Relaxed structures from a DFT study of the aqueous equilibrium [Zr(OH)4(H2O)2] ⇌ [Zr(OH)5(H2O)]⁻ + H⁺

They can include metastable forms and fragments. Learned potentials proposed many of the starting structures.

A dissolved species (8 H, 6 O and 1 Zr atoms, singlet), relaxed in B3LYP-D4 in a continuum of water:
15
pbc="F F F"
Zr 0.058 -0.374 0.638
O 1.921 -0.728 -0.099
O -1.843 0.336 0.506
O -0.326 -2.258 1.25
O 0.524 1.787 -0.252
O 0.552 0.382 2.449
O -0.446 -0.864 -1.619
H 2.265 -0.591 -0.991
H -2.316 0.697 -0.255
H -1.188 -2.561 1.568
H -0.208 2.294 -0.639
H 1.27 1.878 -0.866
H 0.691 1.321 2.636
H 0.263 -0.862 -2.281
H -1.218 -0.457 -2.044

A dissolved species (6 H, 5 O and 1 Zr atoms, singlet), relaxed in B3LYP-D4 in a continuum of water:
12
pbc="F F F"
Zr -0.593 0.121 -0.208
O -2.458 0.319 -0.884
O 0.18 -0.934 -1.731
O -0.205 2.064 0.107
O -1.006 -0.951 1.449
O 1.674 -0.044 0.505
H -0.308 -1.273 2.038
H 0.657 2.453 0.313
H -3.025 -0.192 -1.477
H 1.112 -0.985 -1.985
H 1.902 0.352 1.362
H 2.072 -0.93 0.512

A dissolved species (10 H, 7 O and 1 Zr atoms, singlet), relaxed in B3LYP-D4 in a continuum of water:
18
pbc="F F F"
Zr -0.275 0.049 0.015
O -1.641 -0.32 -2.128
O 1.077 -0.011 -1.551
O 1.652 -1.175 0.837
O -1.229 -1.757 0.106
O 1.314 1.819 0.433
O -0.376 0.276 2.057
O -1.618 1.571 -0.235
H 1.615 1.934 1.348
H -1.153 -2.294 0.907
H -1.663 2.272 0.431
H -2.314 0.38 -2.1
H 0.662 -0.16 -2.414
H 0.393 0.295 2.643
H 1.489 -1.776 1.581
H 2.117 1.753 -0.108
H 2.081 -1.711 0.151
H -2.129 -1.145 -1.973

A dissolved species (8 H, 6 O and 1 Zr atoms, singlet), relaxed in B3LYP-D4 in a continuum of water:
15
pbc="F F F"
Zr -0.389 0.545 -0.004
O 0.398 -1.248 -1.367
O -0.982 1.424 -1.716
O -1.886 -0.79 0.327
O -1.04 1.975 1.257
O 1.62 1.001 -0.048
O 0.577 -0.738 1.728
H -0.014 -2.121 -1.271
H 1.354 -1.403 -1.414
H -0.897 1.055 -2.606
H -1.878 -1.719 0.592
H -0.53 2.752 1.523
H 1.89 1.704 -0.657
H 1.545 -0.815 1.739
H 0.231 -1.625 1.919

A dissolved species with 12 outer waters (32 H, 18 O and 1 Zr atoms, singlet), relaxed in B3LYP-D4 in a continuum of water:
51
pbc="F F F"
Zr -0.604 0.674 -0.162
O -0.299 -1.218 -1.545
O -1.042 1.833 -1.708
O -2.481 -0.179 -0.03
O -0.849 1.951 1.392
O 1.495 0.773 -0.305
O 0.011 -0.89 1.448
H -0.703 -2.019 -1.117
H 0.659 -1.436 -1.652
H -1.64 1.696 -2.478
H -2.696 -0.876 0.608
H -0.128 2.171 2.024
H 1.862 1.527 -0.821
H 0.594 -1.65 1.208
H -0.777 -1.289 1.895
O 4.634 2.838 0.476
H 5.477 2.435 0.219
H 4.171 2.146 1.011
O 2.407 -1.475 -1.306
H 2.218 -0.56 -0.934
H 3.108 -1.383 -1.967
O -1.181 -3.407 -0.169
H -1.693 -3.023 0.562
H -0.277 -3.508 0.198
O -2.831 1.202 -3.755
H -2.336 0.384 -3.989
H -3.495 0.901 -3.089
O -2.339 -1.723 2.488
H -2.405 -2.345 3.228
H -2.533 -0.824 2.862
O -4.486 0.382 -1.688
H -3.759 0.133 -1.045
H -4.959 -0.444 -1.868
O 1.2 2.475 3.234
H 1.907 1.917 2.827
H 0.97 2.026 4.061
O -2.673 0.896 3.137
H -2.019 1.307 2.509
H -2.389 1.181 4.018
O -1.262 -1.057 -4.162
H -0.935 -1.155 -3.238
H -1.751 -1.874 -4.343
O 2.749 2.951 -1.546
H 3.498 2.952 -0.901
H 3.151 2.729 -2.399
O 3.039 1.035 1.804
H 2.436 0.847 1.019
H 3.359 0.174 2.112
O 1.479 -3.073 0.667
H 1.999 -2.641 -0.052
H 2.122 -3.486 1.263

A dissolved species with 12 outer waters (32 H, 18 O and 1 Zr atoms, singlet), relaxed in B3LYP-D4 in a continuum of water:
51
pbc="F F F"
Zr -0.935 -0.34 -0.235
O -0.221 -1.967 -1.719
O -1.61 0.56 -1.941
O -2.455 -1.659 0.178
O -1.619 1.098 1.005
O 1.026 0.41 -0.278
O 0.18 -1.607 1.319
H -0.516 -2.875 -1.491
H 0.735 -2.004 -2.012
H -1.529 0.12 -2.799
H -2.747 -1.867 1.089
H -1.338 2.04 0.932
H 1.225 1.136 -0.902
H 1.142 -1.73 1.166
H -0.187 -2.479 1.637
O -1.08 3.146 -2.177
H -1.575 3.562 -2.898
H -1.357 2.185 -2.152
O -3.007 -2.234 2.909
H -3.886 -2.407 3.276
H -2.75 -1.323 3.214
O 1.633 2.702 -1.926
H 0.696 2.945 -2.112
H 1.856 3.167 -1.09
O -1.622 -4.073 -0.572
H -2.274 -4.617 -1.039
H -2.086 -3.217 -0.339
O 2.347 -1.943 -2.443
H 2.461 -1.031 -2.806
H 2.717 -1.891 -1.536
O -2.15 0.266 3.5
H -1.968 0.63 2.588
H -2.821 0.853 3.88
O -0.897 3.76 0.528
H 0.073 3.882 0.615
H -1.035 3.657 -0.44
O -0.93 -3.901 2.156
H -1.203 -4.204 1.265
H -1.723 -3.44 2.512
O 1.92 3.834 0.605
H 2.03 3.06 1.217
H 2.496 4.536 0.941
O 2.772 -1.465 0.279
H 3.555 -1.156 0.757
H 2.251 -0.644 0.032
O 2.574 0.611 -3.48
H 2.3 1.36 -2.901
H 3.458 0.848 -3.798
O 1.852 1.536 2.027
H 2.695 1.112 2.245
H 1.527 1.061 1.213

A dissolved species with 12 outer waters (32 H, 18 O and 1 Zr atoms, singlet), relaxed in B3LYP-D4 in a continuum of water:
51
pbc="F F F"
Zr -0.547 0.407 -1.476
O 0.038 -1.52 -2.602
O -1.596 1.207 -3.016
O -2.152 -0.74 -0.835
O -0.722 1.881 -0.108
O 1.259 1.033 -2.191
O 0.602 -0.809 0.197
H -0.469 -2.329 -2.325
H 0.994 -1.764 -2.54
H -2.536 1.02 -3.141
H -2.363 -1.624 -1.169
H -0.024 2.124 0.532
H 1.845 0.707 -2.902
H 1.59 -0.875 0.133
H 0.26 -1.716 0.387
O 1.147 2.584 1.971
H 0.504 3.274 2.261
H 0.835 1.757 2.402
O 2.963 -0.048 -4.201
H 3.851 0.339 -4.18
H 3.019 -0.848 -3.628
O 2.713 -2.066 -2.36
H 3.017 -1.67 -1.509
H 3.07 -2.966 -2.388
O 2.869 1.916 -0.206
H 2.286 2.201 0.529
H 2.251 1.684 -0.951
O -2.377 -1.071 1.816
H -1.601 -0.624 2.216
H -2.304 -0.882 0.836
O 3.287 -0.733 -0.025
H 3.282 0.264 -0.01
H 3.835 -1.023 0.72
O 0.064 0.132 2.721
H 0.356 -0.209 1.841
H 0.517 -0.422 3.374
O -0.868 4.351 2.683
H -1.625 3.891 2.234
H -1.072 4.309 3.63
O -1.416 -3.594 -1.669
H -1.154 -3.598 -0.718
H -1.262 -4.494 -1.993
O -2.766 3.034 1.225
H -2.083 2.562 0.68
H -3.258 2.32 1.692
O -0.672 -3.129 0.928
H -1.358 -2.602 1.4
H -0.308 -3.747 1.581
O -4.163 0.937 2.457
H -3.568 0.167 2.273
H -4.194 1.002 3.423

A dissolved species with 12 outer waters (32 H, 18 O and 1 Zr atoms, singlet), relaxed in B3LYP-D4 in a continuum of water:
51
pbc="F F F"
Zr -0.599 0.404 -0.899
O -0.243 -1.322 -2.384
O -1.657 1.283 -2.403
O -2.169 -0.65 -0.098
O -0.731 1.909 0.454
O 1.336 1.013 -1.489
O 0.673 -0.994 0.369
H -0.611 -2.227 -2.215
H 0.706 -1.416 -2.649
H -1.879 0.834 -3.231
H -2.162 -0.99 0.822
H -0.063 2.625 0.512
H 1.387 1.918 -1.863
H 1.029 -0.664 1.239
H 0.392 -1.939 0.495
O -3.714 -2.311 -1.456
H -4.373 -2.675 -0.846
H -3.193 -1.641 -0.919
O -1.314 3.922 -2.795
H -1.516 4.119 -3.722
H -1.491 2.947 -2.691
O 2.394 -0.948 -2.915
H 2.131 -0.145 -2.375
H 3.004 -1.446 -2.351
O -0.101 -3.563 0.607
H -0.581 -3.716 -0.242
H 0.656 -4.167 0.58
O -0.916 1.098 2.98
H -0.914 1.466 2.047
H -1.232 1.808 3.558
O 1.596 0.052 2.656
H 0.754 0.462 2.963
H 1.862 -0.604 3.342
O 1.395 3.804 -2.195
H 0.446 3.908 -2.444
H 1.411 3.956 -1.226
O 1.391 3.777 0.61
H 1.548 4.434 1.304
H 2.048 3.047 0.757
O 2.916 1.538 0.674
H 2.38 1.254 -0.115
H 2.552 1.014 1.418
O -2.07 -1.37 2.639
H -1.723 -0.474 2.871
H -2.95 -1.41 3.042
O -1.435 -3.676 -1.788
H -1.474 -4.42 -2.406
H -2.362 -3.319 -1.705
O 2.337 -1.808 4.562
H 1.853 -2.64 4.44
H 3.272 -2.059 4.485

A dissolved species with 12 outer waters (32 H, 18 O and 1 Zr atoms, singlet), relaxed in B3LYP-D4 in a continuum of water:
51
pbc="F F F"
Zr -0.039 0.56 -0.75
O 0.19 -1.662 -1.469
O 0.327 1.182 -2.66
O -2.014 0.018 -0.913
O -0.267 2.311 0.078
O 2.037 0.241 -0.348
O -0.133 -0.386 1.395
H -0.619 -2.236 -1.393
H 0.96 -2.145 -1.085
H 0.213 0.541 -3.385
H -2.311 -0.898 -1.059
H -0.162 2.945 0.829
H 2.606 0.69 -1.001
H 0.645 -0.067 1.913
H -0.08 -1.381 1.448
O -2.349 -2.758 -4.235
H -2.221 -3.603 -4.692
H -1.497 -2.271 -4.35
O 2.999 1.784 -2.649
H 2.029 1.606 -2.759
H 3.429 1.254 -3.336
O 0.004 -1.303 -4.216
H 0.227 -1.524 -3.283
H 0.749 -1.627 -4.745
O 2.41 -2.359 -0.079
H 2.447 -1.359 -0.16
H 3.223 -2.711 -0.47
O 2.617 3.241 2.91
H 2.781 3.296 3.863
H 2.549 2.273 2.715
O -3.807 1.358 0.529
H -4.669 0.933 0.408
H -3.178 0.853 -0.064
O -2.391 0.602 2.776
H -1.599 0.231 2.329
H -2.976 0.878 2.029
O -2.217 -2.811 -1.514
H -2.464 -3.655 -1.108
H -2.349 -2.915 -2.491
O 0.055 4.009 2.172
H 0.963 3.784 2.484
H -0.55 3.647 2.862
O -1.715 2.928 4
H -1.308 2.705 4.85
H -1.951 2.054 3.588
O 0.257 -3.041 1.504
H 0.472 -3.332 2.403
H 1.121 -2.98 1.036
O 2.284 0.612 2.238
H 2.36 0.515 1.24
H 2.911 -0.023 2.615

A dissolved species with 12 outer waters (32 H, 18 O and 1 Zr atoms, singlet), relaxed in B3LYP-D4 in a continuum of water:
51
pbc="F F F"
Zr 0.003 0.384 -0.167
O 0.556 -1.428 -1.538
O -0.658 1.411 -1.789
O -1.747 -0.71 0.073
O -0.277 1.806 1.216
O 2.042 0.831 -0.505
O 0.917 -1.002 1.43
H 0.283 -2.332 -1.212
H 1.523 -1.473 -1.76
H -0.823 0.96 -2.636
H -2.234 -0.981 -0.74
H 0.472 2.33 1.584
H 2.229 1.777 -0.68
H 1.763 -0.635 1.775
H 0.355 -1.216 2.231
O 2.371 3.646 -0.66
H 1.533 3.874 -1.144
H 3.078 4.143 -1.096
O 3.172 0.516 1.87
H 2.907 0.64 0.912
H 4.095 0.223 1.864
O -3.144 -1.441 -2.23
H -3.277 -2.4 -2.261
H -2.433 -1.261 -2.89
O -0.027 4.011 -1.872
H -0.299 3.052 -1.91
H 0.023 4.301 -2.795
O 3.187 -1.015 -1.996
H 2.908 -0.24 -1.425
H 3.794 -1.534 -1.447
O -0.686 -1.542 3.487
H -1.152 -0.667 3.501
H -1.25 -2.127 2.936
O -1.837 0.953 3.325
H -2.658 0.723 2.834
H -1.248 1.308 2.613
O 2.044 3.146 2.066
H 2.548 2.312 2.163
H 2.227 3.423 1.14
O -0.237 -3.832 -0.666
H 0.505 -4.358 -0.33
H -0.808 -3.657 0.121
O -1.854 -2.989 1.405
H -1.869 -2.108 0.919
H -2.765 -3.316 1.385
O -3.843 0.189 1.546
H -3.093 -0.143 0.984
H -4.334 -0.606 1.8
O -0.963 -0.744 -3.744
H -0.703 -1.109 -4.602
H -0.316 -1.092 -3.087

A dissolved species (7 H, 6 O and 1 Zr atoms, charge -1, singlet), relaxed in B3LYP-D4 in a continuum of water:
14
pbc="F F F"
Zr 0.395 0.238 -0.231
O 1.813 -1.177 0.255
O -1.472 1.197 -0.265
O -0.345 -0.848 -1.845
O 0.78 1.327 1.504
O 1.584 1.442 -1.383
O -0.886 -1.264 1.181
H 1.749 -1.896 0.897
H -1.714 1.763 0.481
H -1.208 -0.705 -2.256
H 0.206 2.019 1.858
H 1.624 1.309 -2.34
H -1.846 -1.197 1.053
H -0.679 -2.209 1.092

A dissolved species (5 H, 5 O and 1 Zr atoms, charge -1, singlet), relaxed in B3LYP-D4 in a continuum of water:
11
pbc="F F F"
Zr 0.145 -0.097 0.045
O 0.86 -1.551 -1.206
O 1.505 0.709 1.341
O -1.829 0.531 0.01
O 0.417 1.382 -1.367
O -0.419 -1.498 1.433
H -1.229 -1.789 1.868
H -0.19 2.048 -1.714
H 1.164 -1.289 -2.086
H 2.008 1.49 1.069
H -2.432 0.064 0.607
